Relaxed structures: amorphous Hf55Si45 oxynitride with 28% N

A learned potential made each cell by melting and quenching, and DFT then relaxed it at 0 K.

A cell of the glass, with its volume free (Hf20N18O45Si16), relaxed in r2SCAN+rVV10:
99
Lattice="10.5755 0 0 0 10.5755 0 0 0 10.5755" pbc="T T T"
Hf 3.506 4.042 0.079
N 7.456 6.608 0.225
O 4.936 5.42 0.353
Si 8.626 3.95 0.703
Hf 5.868 9.553 0.663
Hf 0.234 9.603 0.752
O 1.96 2.902 0.918
O 2.174 10.111 0.876
Hf 3.229 1.209 1.121
O 8.861 2.398 1.087
O 9.96 4.801 1.208
Si 2.83 6.927 1.221
N 7.049 4.199 1.345
O 4.584 2.841 1.421
O 2.459 5.327 1.405
O 9.518 7.968 1.608
O 4.157 7.662 1.846
N 8.565 10.53 1.797
Hf 6.405 6.222 2.024
O 1.638 7.762 2.046
O 6.795 8.348 2.101
Si 8.306 8.926 2.216
N 4.71 10.505 2.186
Si 5.861 3.385 2.321
Hf 1.002 3.962 2.328
Hf 2.894 9.375 2.836
N 2.426 1.061 3.03
N 6.433 1.963 3.079
O 0.046 2.172 3.056
Hf 8.497 1.77 3.178
N 5.243 4.754 3.173
N 0.621 9.814 3.184
O 0.425 5.633 3.39
O 8.013 6.107 3.369
Hf 0.069 7.813 3.493
Si 5.492 0.624 3.584
Si 0.859 0.848 3.734
O 8.693 8.714 3.837
N 2.627 3.686 3.993
O 8.492 3.567 4.104
Si 3.888 4.868 4.177
O 2.916 6.239 4.205
O 6.474 10.089 4.342
Si 2.876 1.997 4.407
Si 8.272 5.076 4.605
O 3.16 8.921 4.672
N 4.311 1.092 4.796
N 8.752 0.694 4.946
Si 7.984 9.773 4.929
Hf 1.136 5.553 5.246
N 1.422 1.521 5.283
O 0.635 7.478 5.306
O 5.615 7.68 5.461
O 7.015 5.348 5.623
O 4.384 5.15 5.735
O 9.559 5.346 5.678
Hf 3.749 7.427 5.771
O 6.298 2.052 6.145
O 8.089 8.874 6.287
Si 4.793 1.409 6.394
Hf 8.203 1.686 6.714
Si 1 2.361 6.701
O 4.025 2.782 6.762
Hf 5.719 4.032 6.838
N 1.239 4.056 6.777
Hf 6.943 7.112 6.777
O 9.959 2.561 7.022
O 2.252 6.416 7.068
O 7.785 3.65 7.219
O 3.707 8.451 7.55
O 10.223 10.107 7.492
Hf 9.565 4.552 7.687
N 4.93 0.473 7.837
O 1.433 1.569 8.04
Si 1.821 5.061 8.003
O 5.91 5.758 7.959
O 6.304 8.603 8.057
O 8.569 6.906 8.157
O 7.98 0.622 8.346
Si 4.862 9.353 8.264
Hf 8.714 9.086 8.415
Si 0.667 0.231 8.572
Hf 1.623 7.809 8.687
O 3.087 4.573 8.82
N 0.466 5.71 8.807
O 1.856 9.756 8.841
O 5.729 3.144 8.883
Si 5.137 1.622 9.174
N 8.611 4.37 9.624
N 10.365 8.265 9.692
O 3.674 1.945 9.814
Hf 6.585 5.127 9.769
O 4.559 9.31 9.869
N 10.285 0.478 9.991
O 2.624 7.238 10.228
O 7.704 9.439 10.206
Hf 9.447 6.468 10.252
O 6.097 0.948 10.363
Hf 8.324 0.858 10.427

A cell of the glass, with its volume free (Hf20N18O47Si17), relaxed in r2SCAN+rVV10:
102
Lattice="10.9687 0 0 0 10.9687 0 0 0 10.9687" pbc="T T T"
Hf 8.866 0.568 0.142
O 1.899 9.085 0.143
O 8.872 9.452 0.051
O 3.667 1.321 0.189
N 6.828 1.269 0.17
N 4.732 9.558 0.241
Hf 7.041 5.935 0.538
N 7.718 3.965 0.632
Si 1.555 4.818 0.703
O 10.957 10.91 0.73
O 5.191 6.684 0.753
Si 3.74 2.737 0.879
O 10.855 4.686 0.944
O 10.892 7.914 0.897
O 2.332 3.443 1.373
Hf 9.05 8.215 1.648
N 2.349 5.944 1.717
O 8.955 1.519 1.856
Hf 7.364 2.565 2.117
Hf 5.072 9.398 2.202
N 4.743 2.939 2.274
N 8.016 6.509 2.283
Hf 1.488 7.748 2.358
Si 0.048 10.773 2.377
N 9.587 9.951 2.738
O 1.306 9.742 2.848
N 4.185 0.074 2.941
O 3.616 8.298 2.931
N 7.066 9.036 2.905
Hf 3.611 4.805 2.972
O 0.639 1.075 3.181
Hf 9.488 5.122 3.158
Si 4.672 1.616 3.348
O 10.366 7.342 3.348
O 8.22 3.717 3.439
O 5.24 5.814 3.465
Si 8.315 9.848 3.804
Hf 6.77 6.983 3.932
O 6.219 1.715 3.974
Hf 2.245 0.291 4.114
O 1.924 7.113 4.257
O 3.528 1.925 4.44
O 2.553 4.269 4.536
O 10.917 4.89 4.457
O 8.15 0.262 4.646
N 8.537 6.207 4.89
Si 9.725 7.489 4.911
Hf 3.561 8.093 4.986
O 8.698 8.77 5.008
O 5.611 8.215 5.172
Si 6.852 0.924 5.294
O 2.539 9.778 5.508
Hf 1.327 5.648 5.628
O 3.706 6.212 5.774
O 1.632 1.158 5.899
O 5.78 10.826 5.907
N 10.872 7.386 6.094
Hf 2.837 2.875 6.154
O 8.437 3.892 6.232
O 6.355 5.698 6.194
Si 7.995 5.438 6.316
O 4.626 3.753 6.481
Si 4.793 5.333 6.691
N 6.966 1.777 6.753
O 3.899 1.172 7.081
Hf 5.974 9.007 7.124
N 1.696 4.211 7.155
O 3.899 8.484 7.212
Si 8.285 2.717 7.315
Hf 2.237 10.865 7.429
Si 5.518 1.082 7.477
O 9.662 1.875 7.483
Si 0.335 7.873 7.618
O 8.641 6.002 7.661
N 1.632 6.752 7.891
Si 3.28 7.238 8.088
O 0.975 9.326 8.103
N 4.306 5.928 8.186
N 7.288 8.175 8.222
O 5.815 10.657 8.361
O 1.094 1.168 8.51
Si 1.36 5.07 8.574
Si 10.499 1.37 8.79
O 8.009 3.394 8.786
Si 8.508 7.187 8.797
O 10.1 7.907 8.782
O 5.373 2.015 8.859
O 10.746 4.879 8.92
O 3.286 10.378 9.191
O 9.904 10.892 9.294
O 3.46 7.731 9.665
O 6.141 5.191 9.759
Hf 6.433 3.252 10.037
O 9.969 2.238 10.122
N 2.13 5.005 10.088
Hf 5.173 0.352 10.265
Hf 9.523 4.386 10.329
Hf 4.212 5.735 10.265
N 8.611 6.418 10.336
Hf 10.951 9.345 10.311
Si 3.315 9.229 10.359
O 4.498 3.758 10.835

A cell of the glass, with its volume free (Hf20N18O45Si16), relaxed in r2SCAN+rVV10:
99
Lattice="10.7599 0 0 0 10.7599 0 0 0 10.7599" pbc="T T T"
O 3.139 8.709 0.06
O 7.872 0.128 0.186
N 4.516 1.788 0.191
Hf 4.708 5.453 0.466
O 3.167 4.014 0.7
O 6.065 6.872 0.71
O 2.269 0.362 0.825
Hf 9.772 1.742 0.811
Hf 1.798 7.322 0.897
Si 0.914 10.246 1.006
Hf 4.91 8.473 1.067
Hf 6.462 1.291 1.192
N 0.515 2.967 1.399
O 1.175 5.505 1.546
O 9.118 6.793 1.461
N 3.619 6.722 1.726
O 5.761 10.248 1.791
O 10.485 0.178 1.94
N 8.241 2.469 1.869
N 1.09 8.847 1.97
O 5.091 4.33 2.26
Hf 3.652 2.702 2.369
Si 0.782 4.24 2.572
Si 8.852 6.057 2.863
O 4.146 8.729 3.026
N 5.648 1.762 3.088
Si 8.543 3.602 3.126
N 9.951 4.704 3.141
N 7.514 5.037 3.093
N 3.07 0.947 3.277
Si 3.845 7.14 3.351
Hf 10.674 9.519 3.543
N 2.143 3.747 3.593
Si 5.885 4.998 3.553
Hf 4.8 10.56 3.674
O 5.22 6.433 3.894
O 8.715 7.419 3.908
O 8.809 10.057 4.156
O 2.647 7.081 4.399
N 0.46 0.405 4.544
Si 7.831 8.739 4.516
N 6.28 9.243 4.549
Si 2.129 0.697 4.64
N 8.411 2.792 4.679
O 5.684 4.027 4.842
Hf 6.294 2.177 4.958
O 0.128 8.348 5.228
Si 2.27 3.516 5.323
O 2.731 10.016 5.364
Hf 9.564 0.893 5.597
N 5.118 0.654 5.667
N 2.473 1.881 5.833
O 8.787 5.282 5.881
O 0.83 3.962 5.992
Hf 2.06 8.099 6.025
O 8.125 8.508 6.136
Si 8.679 3.705 6.15
O 3.312 4.466 6.188
O 7.57 0.898 6.313
Hf 9.602 7.071 6.259
Hf 6.376 9.942 6.506
O 0.819 6.428 6.677
O 9.563 2.493 6.86
Hf 3.61 0.655 7.085
O 3.513 7.222 7.176
Si 0.855 4.916 7.291
O 7.426 3.517 7.387
O 4.693 9.544 7.442
O 9.828 0.05 7.495
O 5.997 5.831 7.506
Hf 3.972 5.416 7.811
O 10.121 4.668 7.907
N 1.736 9.059 7.896
O 4.601 2.083 8.085
O 9.62 7.59 8.139
Hf 8.283 1.445 8.308
Si 6.705 4.715 8.398
O 7.361 10.331 8.439
O 1.926 4.752 8.512
Hf 10.71 9.307 8.663
Hf 3.54 8.612 8.822
O 3.322 0.017 9.13
Si 9.465 4.145 9.305
O 8.058 5.116 9.316
N 5.386 4.235 9.406
Si 5.227 2.524 9.51
N 9.48 2.526 9.618
O 6.76 1.988 9.678
O 2.048 2.202 9.733
O 3.721 6.488 9.655
Si 7.239 9.716 9.952
O 8.271 8.514 10.123
O 5.688 9.249 10.071
O 0.37 7.698 10.187
Si 3.029 1.055 10.334
O 10.346 5.017 10.338
Hf 9.324 6.883 10.263
O 0.151 10.429 10.317
Hf 1.445 3.897 10.552

A cell of the glass, with its volume free (Hf20N18O47Si17), relaxed in r2SCAN+rVV10:
102
Lattice="10.9007 0 0 0 10.9007 0 0 0 10.9007" pbc="T T T"
Si 9.9 1.858 0.108
Si 1.575 3.362 0.34
N 2.74 2.07 0.432
Hf 2.309 0.015 0.632
Hf 0.442 7.906 0.602
N 0.091 2.912 0.896
O 2.004 4.868 0.901
N 3.757 9.535 1.021
O 6.048 5.82 1.069
O 5.486 0.615 1.157
Hf 7.161 1.648 1.233
Si 5.136 4.506 1.246
O 9.53 8.919 1.241
O 6.113 3.263 1.319
N 9.315 1.056 1.493
O 6.538 9.085 1.588
Si 5.168 10.073 1.744
O 1.011 10.325 2.19
N 1.338 7.407 2.425
O 4.1 4.637 2.512
Hf 9.904 10.39 2.64
Hf 10.274 2.941 2.839
Hf 2.094 5.545 2.822
O 8.851 4.243 3.092
O 7.236 1.603 3.228
O 5.183 10.166 3.394
O 4.829 7.497 3.463
O 3.744 2.203 3.586
Hf 6.631 8.3 3.578
N 0.842 4.099 3.711
O 7.593 6.575 3.687
O 8.326 9.593 3.679
Hf 1.612 9.124 3.801
O 10.111 1.277 4.059
Si 7.962 5.089 4.163
O 6.636 4.065 4.324
O 2.354 10.884 4.294
O 10.724 9.572 4.448
Hf 4.156 0.56 4.553
Si 6.934 2.405 4.567
O 3.198 5.776 4.553
Hf 4.217 3.746 4.665
Si 4.066 7.158 4.851
N 3.071 8.471 5.244
N 5.521 1.991 5.394
Si 0.971 3.865 5.427
O 8.224 2.266 5.546
O 6.784 8.933 5.503
Si 9.73 1.606 5.634
O 8.722 5.144 5.62
O 9.898 7.452 5.62
Hf 9.01 9.213 5.551
O 2.536 3.524 5.77
N 5.163 6.817 6.076
N 10.852 2.701 6.222
O 0.443 5.247 6.248
Si 9.904 6.019 6.341
O 9.441 0.22 6.56
O 3.704 0.034 6.743
Si 3.009 9.306 6.693
O 5.135 4.135 6.759
O 1.522 9.605 7.118
Si 4.869 5.655 7.258
Hf 6.108 8.287 7.344
Hf 5.788 2.183 7.437
O 8.219 8.545 7.394
O 6.509 0.238 7.573
O 4.095 8.693 7.804
O 1.624 1.22 7.92
O 9.506 6.404 7.933
O 3.445 5.7 8.035
Si 3.132 0.706 8.225
O 6.086 6.266 8.224
Hf 0.404 2.844 8.302
N 7.524 2.595 8.384
Hf 8.18 0.592 8.518
O 10.88 8.353 8.54
Si 9.284 8.167 8.602
N 4.181 1.961 8.724
Hf 0.591 10.293 8.802
N 9.933 4.176 9.044
O 9.167 9.803 9.242
N 10.311 1.332 9.411
Si 8.388 3.58 9.387
N 1.97 3.683 9.535
N 2.789 10.483 9.461
Si 9.475 5.803 9.591
N 6.135 8.666 9.682
O 7.864 5.061 9.883
Hf 2.725 5.77 9.868
Si 3.504 2.84 9.988
N 8.54 7.393 9.951
Hf 3.992 8.741 9.984
Hf 6.457 6.597 10.179
O 2.091 7.633 10.247
O 4.387 6.756 10.313
O 7.508 0.334 10.426
O 4.348 4.184 10.602
O 10.718 6.189 10.615
O 0.718 9.846 10.742
O 8.485 2.785 10.839
Hf 7.878 9.275 10.84

A cell of the glass, with its volume free (Hf21N18O47Si16), relaxed in r2SCAN+rVV10:
102
Lattice="10.8361 0 0 0 10.8361 0 0 0 10.8361" pbc="T T T"
Si 0.536 10.721 0.111
O 4.96 6.011 0.311
N 1.466 3.115 0.39
Hf 6.469 2.34 0.526
Si 10.572 2.704 0.488
O 3.035 0.926 0.568
O 8.115 1.281 0.623
Hf 4.151 10.059 0.864
N 10.804 1.113 1.07
O 3.189 7.686 1.233
O 1.417 9.684 1.219
N 5.586 0.576 1.306
N 9.862 4.077 1.376
N 8.923 8.849 1.419
Hf 7.479 10.431 1.367
O 5.783 8.799 1.454
Hf 1.185 4.923 1.621
O 8.181 6.146 1.586
Si 4.058 6.335 1.636
O 0.523 6.985 1.65
O 3.127 5.068 1.905
Hf 2.011 1.859 2.137
O 6.731 3.408 2.185
Si 8.611 7.546 2.389
O 3.37 10.134 2.704
Hf 8.191 4.471 2.79
Si 1.822 9.707 2.827
O 3.766 2.097 2.964
Si 5.752 8.165 2.953
O 1.225 3.42 3.057
N 4.947 6.656 3.08
O 7.372 0.019 3.277
Si 0.382 7.162 3.305
O 7.303 7.9 3.372
O 1.193 0.231 3.501
Hf 5.023 0.786 3.596
N 9.604 7.196 3.708
O 1.322 8.464 3.683
O 1.108 5.802 3.791
O 5.292 9.348 3.961
O 8.711 3.416 4.438
N 7.096 5.415 4.553
Si 5.41 5.892 4.616
O 6.33 1.759 4.784
O 10.806 1.994 4.762
O 9.703 10.488 4.797
Si 0.277 0.394 4.91
Hf 1.217 4.131 5.021
Hf 7.814 0.186 5.209
O 4.912 4.457 5.344
N 3.961 0.22 5.354
O 2.611 2.845 5.435
Hf 8.099 7.131 5.362
Si 9.618 2.709 5.629
Hf 6.905 3.504 5.74
N 5.155 7.166 5.734
O 7.262 9.119 5.784
Hf 5.011 9.337 5.96
O 9.685 6.285 6.188
N 1.126 0.084 6.319
N 8.449 1.785 6.403
Si 2.78 0.45 6.532
N 10.571 3.824 6.452
O 2.205 5.17 6.557
Hf 3.639 3.664 6.854
O 6.34 10.825 7.087
Si 9.514 5.008 7.152
O 5.441 2.562 7.337
N 8.06 4.172 7.344
Si 5.678 6.919 7.364
N 7.368 7.027 7.434
O 9.449 9.103 7.437
O 3.2 9.803 7.355
O 2.971 1.674 7.685
O 4.996 5.548 7.968
Hf 7.56 8.952 7.97
Si 5.735 1.125 8.112
N 5.279 8.467 8.083
Hf 0.049 10.252 8.086
O 9.715 0.824 8.529
Hf 8.531 2.412 8.512
Hf 1.45 5.574 8.477
O 10.263 5.339 8.605
O 1.729 7.478 8.697
Si 4.094 9.494 8.675
O 2.906 4.061 8.817
O 4.701 0.19 9.054
O 6.865 1.514 9.194
O 1.361 0.458 9.591
Hf 2.721 2.144 9.816
Hf 5.279 4.697 9.778
O 9.858 3.141 9.885
O 3.3 9.138 10.022
O 7.899 9.429 9.955
O 9.195 7.083 10.145
N 10.728 9.312 10.14
N 7.194 4.165 10.187
O 4.653 2.859 10.335
Hf 8.968 5.121 10.499
O 1.417 5.789 10.527
Si 9.202 8.617 10.604
Hf 1.592 7.818 10.705

A cell of the glass, with its volume free (Hf20N18O47Si17), relaxed in r2SCAN+rVV10:
102
Lattice="10.9768 0 0 0 10.9768 0 0 0 10.9768" pbc="T T T"
Hf 6.617 2.173 0.024
N 9.542 8.305 0.155
O 6.476 9.088 0.341
Si 2.965 9.828 0.403
Si 9.695 10 0.398
N 9.567 4.753 0.565
Hf 1.243 1.109 0.814
N 4.941 3.218 0.861
O 8.33 10.681 0.994
N 3.376 5.714 1.118
N 3.022 8.296 1.102
O 5.878 0.515 1.289
O 7.952 2.45 1.342
O 10.947 2.679 1.254
O 10.81 10.711 1.354
O 3.112 0.122 1.482
Hf 9.611 6.664 1.485
Si 6.89 10.177 1.484
O 0.525 6.404 1.732
Si 4.181 4.431 1.833
Hf 9.384 3.399 2.313
O 3.187 3.194 2.427
Hf 4.443 1.423 2.546
Hf 2.107 7.03 2.58
O 1.386 1.454 2.865
O 8.914 5.271 3.021
O 9.384 8.004 3.041
O 6.91 9.533 2.958
O 5.003 4.868 3.197
N 1.12 8.753 3.393
O 5.863 1.431 3.855
Hf 1.8 3.245 3.882
O 2.568 5.356 3.9
Hf 1.406 10.692 3.91
N 10.778 3.738 4.031
O 3.438 0.416 4.083
O 8.678 2.243 4.088
Si 10.663 8.173 4.105
Si 4.032 4.792 4.542
O 0.12 6.674 4.623
Hf 7.748 8.714 4.597
O 10.523 0.281 4.729
Hf 9.702 5.392 4.891
O 7.871 6.703 4.895
N 3.635 3.171 5.05
Hf 7.14 1.832 5.275
O 1.381 1.83 5.409
Hf 10.337 2.279 5.394
N 9.747 8.861 5.356
O 6.546 3.695 5.495
O 2.095 10.075 5.706
O 6.122 8.64 5.756
Hf 3.234 1.255 5.886
N 4.586 5.516 5.93
Si 9.642 10.424 5.866
Hf 6.661 5.622 6.118
N 7.979 10.806 6.074
O 8.656 5.143 6.726
O 8.762 2.498 6.753
N 10.911 3.941 6.78
O 5.073 1.619 6.918
Hf 4.531 3.79 7.085
O 3.894 8.519 7.094
Si 2.632 9.525 7.129
Si 5.532 8.417 7.228
O 1.565 6.186 7.32
O 10.245 10.917 7.321
O 2.566 3.558 7.451
Si 9.354 3.861 7.508
Si 1.302 4.569 7.628
O 6.125 6.967 7.691
N 2.917 0.104 7.828
O 6.276 4.481 7.846
O 1.412 8.784 7.96
Hf 8.206 10.572 8.313
O 8.551 8.672 8.489
N 5.98 9.521 8.495
Hf 4.856 0.402 8.592
Si 1.216 7.204 8.563
O 10.619 7.122 8.935
Hf 0.726 10.965 8.894
N 9.324 3.753 9.157
O 1.09 4.723 9.227
O 6.972 0.904 9.332
O 4.26 4.437 9.423
Hf 6.02 5.737 9.393
Si 9.185 7.639 9.567
O 0.394 1.696 9.751
O 4.59 1.917 9.768
N 8.059 6.356 9.81
O 2.218 7.077 9.817
O 9.774 10.598 9.802
N 4.868 7.305 10.134
Si 5.475 8.869 10.074
Si 8.512 4.773 10.231
O 4.27 10.009 10.31
Hf 0.064 3.593 10.395
O 6.985 4.152 10.43
Si 3.844 3.219 10.451
N 1.674 10.398 10.492
O 2.332 2.839 10.865
Si 3.395 7.004 10.975
